Relaxed structures from a DFT study of the reaction HfCl3* → HfCl2* + Cl* (further dissociation; following HfCl4 → HfCl3* + Cl*; the grafted Hf is bonded to two Ge of the surface) on bare Ge(100), with buckled dimers (p(2×2))

They can include metastable forms and reference structures, such as a clean host or a free molecule. Learned potentials proposed many of the starting structures, and made any amorphous part.

A slab (Cl4Ge56H16Hf), relaxed in r2SCAN+rVV10 with the first 32 atoms held:
77
Lattice="11.3135 0 0 0 11.3135 0 0 0 25" pbc="T T F"
H 3.683 0.842 6.007
H 9.322 0.855 6
H 4.815 1.974 6.007
H 10.459 1.992 6
H 0.855 3.665 6
H 6.498 3.683 6.007
H 1.992 4.802 6
H 7.63 4.815 6.007
H 3.665 6.511 6
H 9.34 6.498 6.007
H 4.802 7.649 6
H 10.472 7.63 6.007
H 0.842 9.34 6.007
H 6.511 9.322 6
H 1.974 10.472 6.007
H 7.649 10.459 6
Ge 2.828 0 6.938
Ge 8.485 0 6.938
Ge 0 2.828 6.938
Ge 5.657 2.828 6.938
Ge 2.828 5.657 6.938
Ge 8.485 5.657 6.938
Ge 0 8.485 6.938
Ge 5.657 8.485 6.938
Ge 1.414 1.414 8.352
Ge 7.071 1.414 8.352
Ge 4.243 4.243 8.352
Ge 9.899 4.243 8.352
Ge 1.414 7.071 8.352
Ge 7.071 7.071 8.352
Ge 4.243 9.899 8.352
Ge 9.899 9.899 8.352
Ge 0.001 0.011 9.761
Ge 8.529 2.792 9.755
Ge 2.785 2.867 9.757
Ge 5.641 5.675 9.758
Ge 11.311 5.654 9.762
Ge 2.871 8.452 9.767
Ge 8.444 8.518 9.759
Ge 5.668 11.288 9.76
Ge 4.225 1.424 11.069
Ge 7.108 4.247 11.068
Ge 9.874 7.095 11.1
Ge 1.449 9.901 11.103
Ge 1.393 4.27 11.247
Ge 9.923 1.396 11.253
Ge 4.254 7.055 11.267
Ge 7.037 9.884 11.266
Ge 5.665 2.833 12.392
Ge 2.834 0.04 12.516
Ge 8.444 5.698 12.489
Ge 0.005 8.504 12.464
Ge 0.001 2.838 12.712
Ge 2.81 5.656 12.71
Ge 8.509 11.275 12.679
Ge 5.662 8.448 12.761
Ge 7.025 1.464 13.943
Ge 4.317 4.141 13.936
Ge 9.81 4.3 14.023
Ge 1.426 7.235 14.04
Ge 1.525 1.462 14.11
Ge 7.176 7.016 14.128
Ge 9.857 9.732 14.071
Ge 4.053 9.805 14.086
Ge 4.934 0.62 14.822
Ge 10.603 6.428 14.889
Ge 0.674 10.61 14.879
Ge 7.837 3.407 15.211
Ge 6.069 5.181 15.391
Ge 3.36 2.404 15.516
Ge 8.864 8.067 15.713
Ge 2.35 8.894 15.704
Cl 1.753 5.056 16.835
Cl 8.474 2.723 17.188
Hf 4.083 4.733 17.205
Cl 4.424 6.831 18.15
Cl 4.792 3.33 18.883

A slab (Cl4Ge56H16Hf), relaxed in r2SCAN+rVV10 with the first 32 atoms held:
77
Lattice="11.3135 0 0 0 11.3135 0 0 0 25" pbc="T T F"
H 3.683 0.842 6.007
H 9.322 0.855 6
H 4.815 1.974 6.007
H 10.459 1.992 6
H 0.855 3.665 6
H 6.498 3.683 6.007
H 1.992 4.802 6
H 7.63 4.815 6.007
H 3.665 6.511 6
H 9.34 6.498 6.007
H 4.802 7.649 6
H 10.472 7.63 6.007
H 0.842 9.34 6.007
H 6.511 9.322 6
H 1.974 10.472 6.007
H 7.649 10.459 6
Ge 2.828 0 6.938
Ge 8.485 0 6.938
Ge 0 2.828 6.938
Ge 5.657 2.828 6.938
Ge 2.828 5.657 6.938
Ge 8.485 5.657 6.938
Ge 0 8.485 6.938
Ge 5.657 8.485 6.938
Ge 1.414 1.414 8.352
Ge 7.071 1.414 8.352
Ge 4.243 4.243 8.352
Ge 9.899 4.243 8.352
Ge 1.414 7.071 8.352
Ge 7.071 7.071 8.352
Ge 4.243 9.899 8.352
Ge 9.899 9.899 8.352
Ge 11.304 0.013 9.755
Ge 8.526 2.786 9.756
Ge 2.784 2.874 9.765
Ge 0.016 5.642 9.761
Ge 5.644 5.665 9.756
Ge 2.87 8.444 9.757
Ge 8.45 8.52 9.76
Ge 5.66 11.311 9.765
Ge 4.216 1.442 11.098
Ge 7.083 4.219 11.073
Ge 9.886 7.082 11.083
Ge 1.432 9.884 11.071
Ge 9.927 1.403 11.256
Ge 1.397 4.262 11.277
Ge 4.255 7.044 11.257
Ge 7.054 9.915 11.251
Ge 8.513 5.608 12.441
Ge 0.044 8.457 12.444
Ge 5.666 2.832 12.485
Ge 2.823 11.302 12.475
Ge 8.473 0.017 12.699
Ge 11.307 2.829 12.736
Ge 2.831 5.664 12.739
Ge 5.642 8.494 12.7
Ge 7.165 7.018 13.97
Ge 9.96 9.822 13.974
Ge 1.577 1.454 14.074
Ge 7.112 1.569 14.074
Ge 4.209 4.087 14.084
Ge 9.733 4.221 14.054
Ge 1.436 7.237 14.057
Ge 4.09 9.868 14.064
Ge 4.971 0.691 14.848
Ge 6.364 4.897 14.888
Ge 0.773 10.615 14.882
Ge 10.818 6.151 15.137
Ge 9.058 7.937 15.265
Ge 3.275 2.383 15.695
Ge 8.094 3.237 15.706
Ge 2.425 8.885 15.697
Cl 11.239 5.705 17.258
Cl 6.461 10.029 17.334
Hf 8.078 8.41 17.681
Cl 7.197 6.369 18.293
Cl 9.826 9.185 18.95

A slab (Cl4Ge56H16Hf), relaxed in r2SCAN+rVV10 with the first 32 atoms held:
77
Lattice="11.3135 0 0 0 11.3135 0 0 0 25" pbc="T T F"
H 3.683 0.842 6.007
H 9.322 0.855 6
H 4.815 1.974 6.007
H 10.459 1.992 6
H 0.855 3.665 6
H 6.498 3.683 6.007
H 1.992 4.802 6
H 7.63 4.815 6.007
H 3.665 6.511 6
H 9.34 6.498 6.007
H 4.802 7.649 6
H 10.472 7.63 6.007
H 0.842 9.34 6.007
H 6.511 9.322 6
H 1.974 10.472 6.007
H 7.649 10.459 6
Ge 2.828 0 6.938
Ge 8.485 0 6.938
Ge 0 2.828 6.938
Ge 5.657 2.828 6.938
Ge 2.828 5.657 6.938
Ge 8.485 5.657 6.938
Ge 0 8.485 6.938
Ge 5.657 8.485 6.938
Ge 1.414 1.414 8.352
Ge 7.071 1.414 8.352
Ge 4.243 4.243 8.352
Ge 9.899 4.243 8.352
Ge 1.414 7.071 8.352
Ge 7.071 7.071 8.352
Ge 4.243 9.899 8.352
Ge 9.899 9.899 8.352
Ge 11.304 0.014 9.757
Ge 8.525 2.787 9.758
Ge 2.785 2.872 9.766
Ge 0.016 5.641 9.756
Ge 5.643 5.665 9.758
Ge 2.87 8.445 9.758
Ge 8.447 8.524 9.759
Ge 5.659 11.311 9.764
Ge 4.217 1.438 11.1
Ge 7.081 4.218 11.076
Ge 9.886 7.083 11.071
Ge 1.437 9.888 11.073
Ge 9.925 1.401 11.26
Ge 1.395 4.262 11.274
Ge 4.257 7.047 11.261
Ge 7.051 9.919 11.254
Ge 8.51 5.62 12.433
Ge 0.038 8.459 12.43
Ge 5.664 2.826 12.487
Ge 2.826 11.306 12.484
Ge 8.474 0.013 12.708
Ge 11.306 2.832 12.735
Ge 2.826 5.665 12.735
Ge 5.644 8.499 12.709
Ge 9.729 4.233 14.041
Ge 7.176 7.024 13.977
Ge 1.426 7.244 14.039
Ge 9.948 9.792 13.971
Ge 1.567 1.453 14.076
Ge 7.11 1.565 14.087
Ge 4.203 4.088 14.076
Ge 4.09 9.867 14.081
Ge 4.965 0.694 14.863
Ge 6.359 4.902 14.867
Ge 0.753 10.612 14.866
Ge 10.833 6.141 15.144
Ge 9.048 7.922 15.322
Ge 3.269 2.387 15.69
Ge 8.088 3.258 15.691
Ge 2.401 8.887 15.689
Cl 0.07 5.59 17.197
Cl 5.799 8.646 17.481
Cl 8.624 11.218 17.501
Hf 8.082 8.975 17.574
Cl 9.082 7.864 19.307

A slab (Cl4Ge56H16Hf), relaxed in r2SCAN+rVV10 with the first 32 atoms held:
77
Lattice="11.3135 0 0 0 11.3135 0 0 0 25" pbc="T T F"
H 3.683 0.842 6.007
H 9.322 0.855 6
H 4.815 1.974 6.007
H 10.459 1.992 6
H 0.855 3.665 6
H 6.498 3.683 6.007
H 1.992 4.802 6
H 7.63 4.815 6.007
H 3.665 6.511 6
H 9.34 6.498 6.007
H 4.802 7.648 6
H 10.472 7.63 6.007
H 0.842 9.34 6.007
H 6.511 9.322 6
H 1.974 10.472 6.007
H 7.648 10.459 6
Ge 2.828 0 6.938
Ge 8.485 0 6.938
Ge 0 2.828 6.938
Ge 5.657 2.828 6.938
Ge 2.828 5.657 6.938
Ge 8.485 5.657 6.938
Ge 0 8.485 6.938
Ge 5.657 8.485 6.938
Ge 1.414 1.414 8.352
Ge 7.071 1.414 8.352
Ge 4.243 4.243 8.352
Ge 9.899 4.243 8.352
Ge 1.414 7.071 8.352
Ge 7.071 7.071 8.352
Ge 4.243 9.899 8.352
Ge 9.899 9.899 8.352
Ge 11.305 0.009 9.754
Ge 8.521 2.789 9.756
Ge 2.787 2.869 9.763
Ge 0.015 5.645 9.761
Ge 5.642 5.672 9.751
Ge 2.863 8.444 9.764
Ge 8.453 8.52 9.764
Ge 5.669 11.307 9.759
Ge 4.234 1.44 11.085
Ge 7.087 4.238 11.067
Ge 9.898 7.093 11.094
Ge 1.432 9.893 11.086
Ge 9.921 1.397 11.247
Ge 1.396 4.259 11.27
Ge 4.259 7.045 11.26
Ge 7.052 9.912 11.256
Ge 8.517 5.62 12.441
Ge 2.846 0.002 12.461
Ge 5.667 2.848 12.465
Ge 0.055 8.452 12.477
Ge 8.464 0.022 12.702
Ge 11.301 2.82 12.717
Ge 2.826 5.664 12.731
Ge 5.635 8.501 12.716
Ge 1.577 1.423 14.003
Ge 9.729 4.205 14.032
Ge 7.143 6.989 13.982
Ge 9.9 9.757 13.986
Ge 7.083 1.575 14.052
Ge 4.172 4.06 14.075
Ge 1.452 7.232 14.073
Ge 4.067 9.858 14.083
Ge 4.944 0.692 14.839
Ge 6.334 4.855 14.879
Ge 0.701 10.642 14.988
Ge 10.847 6.105 15.119
Ge 8.997 7.802 15.375
Ge 3.223 2.356 15.681
Ge 8.087 3.221 15.682
Ge 2.412 8.867 15.746
Hf 9.401 9.87 16.959
Cl 11.119 0.285 17.148
Cl 0.057 5.552 17.182
Cl 7.331 10.849 17.178
Cl 9.845 8.721 18.89

A slab (Cl4Ge56H16Hf), relaxed in r2SCAN+rVV10 with the first 32 atoms held:
77
Lattice="11.3135 0 0 0 11.3135 0 0 0 25" pbc="T T F"
H 3.683 0.842 6.007
H 9.322 0.855 6
H 4.815 1.974 6.007
H 10.459 1.992 6
H 0.855 3.665 6
H 6.498 3.683 6.007
H 1.992 4.802 6
H 7.63 4.815 6.007
H 3.665 6.511 6
H 9.34 6.498 6.007
H 4.802 7.648 6
H 10.472 7.63 6.007
H 0.842 9.34 6.007
H 6.511 9.322 6
H 1.974 10.472 6.007
H 7.648 10.459 6
Ge 2.828 0 6.938
Ge 8.485 0 6.938
Ge 0 2.828 6.938
Ge 5.657 2.828 6.938
Ge 2.828 5.657 6.938
Ge 8.485 5.657 6.938
Ge 0 8.485 6.938
Ge 5.657 8.485 6.938
Ge 1.414 1.414 8.352
Ge 7.071 1.414 8.352
Ge 4.243 4.243 8.352
Ge 9.899 4.243 8.352
Ge 1.414 7.071 8.352
Ge 7.071 7.071 8.352
Ge 4.243 9.899 8.352
Ge 9.899 9.899 8.352
Ge 11.296 0.016 9.756
Ge 8.515 2.814 9.765
Ge 2.789 2.866 9.752
Ge 0.022 5.642 9.753
Ge 5.638 5.667 9.767
Ge 2.864 8.452 9.766
Ge 8.462 8.512 9.756
Ge 5.663 11.289 9.761
Ge 4.198 1.408 11.08
Ge 7.07 4.237 11.113
Ge 9.867 7.044 11.084
Ge 1.385 9.853 11.086
Ge 9.934 1.434 11.238
Ge 1.42 4.267 11.248
Ge 7.072 9.909 11.239
Ge 4.258 7.063 11.269
Ge 5.624 2.801 12.462
Ge 8.53 5.597 12.505
Ge 11.307 8.423 12.467
Ge 2.78 11.279 12.478
Ge 8.488 0.046 12.656
Ge 0.012 2.87 12.709
Ge 2.827 5.665 12.735
Ge 5.726 8.442 12.706
Ge 9.922 9.836 13.945
Ge 7.137 1.601 14.043
Ge 4.227 4.067 14.023
Ge 7.433 7.197 14.031
Ge 4.247 9.944 13.968
Ge 1.647 1.591 14.072
Ge 9.798 4.234 14.067
Ge 1.254 7.047 14.069
Ge 0.651 10.831 14.789
Ge 5.016 0.762 14.876
Ge 6.302 5.002 14.949
Ge 2.336 8.983 15.152
Ge 10.648 6.121 15.39
Ge 3.316 2.46 15.744
Ge 8.149 3.246 15.677
Hf 8.995 8.453 16.078
Ge 7.232 6.401 16.572
Cl 7.183 9.859 16.624
Cl 0.349 5.121 17.084
Cl 2.886 8.706 17.239
Cl 10.615 8.847 17.7

A slab (Cl4Ge56H16Hf), relaxed in r2SCAN+rVV10 with the first 32 atoms held:
77
Lattice="11.3135 0 0 0 11.3135 0 0 0 25" pbc="T T F"
H 3.683 0.842 6.007
H 9.322 0.855 6
H 4.815 1.974 6.007
H 10.459 1.992 6
H 0.855 3.665 6
H 6.498 3.683 6.007
H 1.992 4.802 6
H 7.63 4.815 6.007
H 3.665 6.511 6
H 9.34 6.498 6.007
H 4.802 7.648 6
H 10.472 7.63 6.007
H 0.842 9.34 6.007
H 6.511 9.322 6
H 1.974 10.472 6.007
H 7.648 10.459 6
Ge 2.828 0 6.938
Ge 8.485 0 6.938
Ge 0 2.828 6.938
Ge 5.657 2.828 6.938
Ge 2.828 5.657 6.938
Ge 8.485 5.657 6.938
Ge 0 8.485 6.938
Ge 5.657 8.485 6.938
Ge 1.414 1.414 8.352
Ge 7.071 1.414 8.352
Ge 4.243 4.243 8.352
Ge 9.899 4.243 8.352
Ge 1.414 7.071 8.352
Ge 7.071 7.071 8.352
Ge 4.243 9.899 8.352
Ge 9.899 9.899 8.352
Ge 11.296 0.017 9.758
Ge 8.523 2.792 9.763
Ge 2.793 2.865 9.761
Ge 0.018 5.633 9.758
Ge 5.646 5.664 9.756
Ge 2.863 8.453 9.756
Ge 8.456 8.519 9.758
Ge 5.663 11.309 9.761
Ge 4.22 1.432 11.097
Ge 7.079 4.226 11.087
Ge 9.891 7.076 11.074
Ge 1.427 9.892 11.074
Ge 4.257 7.053 11.249
Ge 7.07 9.929 11.246
Ge 9.917 1.405 11.267
Ge 1.393 4.238 11.27
Ge 8.498 5.641 12.447
Ge 0.039 8.448 12.43
Ge 2.786 0.032 12.462
Ge 5.663 2.82 12.492
Ge 8.488 0 12.726
Ge 2.852 5.636 12.707
Ge 5.657 8.504 12.685
Ge 11.306 2.819 12.754
Ge 10.016 9.785 13.943
Ge 9.724 4.24 14.026
Ge 7.158 7.042 14.008
Ge 1.37 7.127 13.995
Ge 4.174 9.986 13.997
Ge 1.547 1.398 14.08
Ge 7.136 1.583 14.093
Ge 4.202 4.078 14.084
Ge 4.971 0.795 14.886
Ge 6.352 4.905 14.886
Ge 10.773 6.144 15.164
Ge 2.239 9.074 15.22
Ge 8.982 7.924 15.391
Ge 0.483 10.906 15.402
Ge 3.211 2.409 15.703
Ge 8.1 3.277 15.694
Hf 9.853 9.896 16.903
Cl 0.055 5.519 17.173
Cl 2.944 8.484 17.203
Cl 8.139 0.045 17.381
Cl 10.815 8.948 18.75

A slab (Cl4Ge56H16Hf), relaxed in r2SCAN+rVV10 with the first 32 atoms held:
77
Lattice="11.3135 0 0 0 11.3135 0 0 0 25" pbc="T T F"
H 3.683 0.842 6.007
H 9.322 0.855 6
H 4.815 1.974 6.007
H 10.459 1.992 6
H 0.855 3.665 6
H 6.498 3.683 6.007
H 1.992 4.802 6
H 7.63 4.815 6.007
H 3.665 6.511 6
H 9.34 6.498 6.007
H 4.802 7.648 6
H 10.472 7.63 6.007
H 0.842 9.34 6.007
H 6.511 9.322 6
H 1.974 10.472 6.007
H 7.648 10.459 6
Ge 2.828 0 6.938
Ge 8.485 0 6.938
Ge 0 2.828 6.938
Ge 5.657 2.828 6.938
Ge 2.828 5.657 6.938
Ge 8.485 5.657 6.938
Ge 0 8.485 6.938
Ge 5.657 8.485 6.938
Ge 1.414 1.414 8.352
Ge 7.071 1.414 8.352
Ge 4.243 4.243 8.352
Ge 9.899 4.243 8.352
Ge 1.414 7.071 8.352
Ge 7.071 7.071 8.352
Ge 4.243 9.899 8.352
Ge 9.899 9.899 8.352
Ge 11.277 0.029 9.756
Ge 2.802 2.849 9.763
Ge 8.511 2.803 9.772
Ge 0.025 5.628 9.751
Ge 5.647 5.664 9.758
Ge 2.858 8.462 9.758
Ge 8.462 8.519 9.757
Ge 5.674 11.299 9.757
Ge 4.251 1.424 11.1
Ge 7.06 4.226 11.112
Ge 9.892 7.06 11.066
Ge 1.414 9.911 11.066
Ge 4.258 7.062 11.242
Ge 7.085 9.931 11.25
Ge 9.897 1.409 11.279
Ge 1.396 4.231 11.256
Ge 0.022 8.467 12.42
Ge 2.771 0.043 12.454
Ge 5.688 2.791 12.52
Ge 8.492 5.65 12.457
Ge 11.301 2.831 12.744
Ge 2.882 5.607 12.681
Ge 5.672 8.498 12.68
Ge 8.46 0.021 12.76
Ge 9.704 4.23 14.028
Ge 1.344 7.04 13.975
Ge 7.168 7.053 14.032
Ge 9.987 9.785 13.952
Ge 4.245 10.045 13.974
Ge 1.597 1.48 14.063
Ge 7.048 1.541 14.145
Ge 4.199 4.05 14.083
Ge 2.167 9.154 14.81
Ge 6.353 4.892 14.864
Ge 10.722 6.147 15.187
Ge 5.003 0.684 15.285
Ge 0.518 10.938 15.297
Ge 8.955 7.969 15.46
Ge 8.073 3.263 15.679
Ge 3.189 2.452 15.761
Hf 10.106 9.834 16.954
Cl 0.106 5.47 17.148
Cl 5.428 11.075 17.241
Cl 8.808 0.239 17.712
Cl 11.311 8.795 18.605

A slab (Cl4Ge56H16Hf), relaxed in r2SCAN+rVV10 with the first 32 atoms held:
77
Lattice="11.3135 0 0 0 11.3135 0 0 0 25" pbc="T T F"
H 3.683 0.842 6.007
H 9.322 0.855 6
H 4.815 1.974 6.007
H 10.459 1.992 6
H 0.855 3.665 6
H 6.498 3.683 6.007
H 1.992 4.802 6
H 7.63 4.815 6.007
H 3.665 6.511 6
H 9.34 6.498 6.007
H 4.802 7.648 6
H 10.472 7.63 6.007
H 0.842 9.34 6.007
H 6.511 9.322 6
H 1.974 10.472 6.007
H 7.648 10.459 6
Ge 2.828 0 6.938
Ge 8.485 0 6.938
Ge 0 2.828 6.938
Ge 5.657 2.828 6.938
Ge 2.828 5.657 6.938
Ge 8.485 5.657 6.938
Ge 0 8.485 6.938
Ge 5.657 8.485 6.938
Ge 1.414 1.414 8.352
Ge 7.071 1.414 8.352
Ge 4.243 4.243 8.352
Ge 9.899 4.243 8.352
Ge 1.414 7.071 8.352
Ge 7.071 7.071 8.352
Ge 4.243 9.899 8.352
Ge 9.899 9.899 8.352
Ge 8.504 2.805 9.74
Ge 5.631 5.68 9.746
Ge 11.312 0.026 9.775
Ge 2.794 2.856 9.76
Ge 0.017 5.632 9.763
Ge 2.871 8.473 9.781
Ge 8.458 8.513 9.766
Ge 5.673 11.283 9.762
Ge 4.264 1.447 11.077
Ge 7.11 4.283 11.053
Ge 9.916 7.093 11.085
Ge 1.44 9.917 11.143
Ge 9.862 1.386 11.222
Ge 1.4 4.232 11.263
Ge 4.238 7.042 11.254
Ge 7.033 9.873 11.264
Ge 5.698 2.863 12.411
Ge 8.477 5.694 12.454
Ge 0.059 8.457 12.485
Ge 2.916 0.115 12.623
Ge 11.222 2.825 12.677
Ge 2.8 5.651 12.715
Ge 5.663 8.414 12.741
Ge 8.479 11.269 12.687
Ge 7.017 1.476 13.974
Ge 4.379 4.234 13.981
Ge 9.729 4.268 13.982
Ge 9.94 9.724 13.95
Ge 1.175 1.25 14.108
Ge 7.03 6.827 14.067
Ge 1.404 7.186 14.064
Ge 3.98 9.641 14.104
Ge 4.978 0.415 14.787
Ge 3.283 2.207 14.814
Ge 10.773 6.148 15.143
Ge 7.783 3.461 15.273
Ge 8.897 7.831 15.337
Ge 0.427 10.717 15.495
Ge 5.957 5.22 15.719
Ge 2.284 8.829 15.745
Hf 9.601 9.854 16.846
Cl 8.635 2.897 17.213
Cl 0.094 5.579 17.158
Cl 7.594 10.942 17.189
Cl 10.526 8.954 18.741
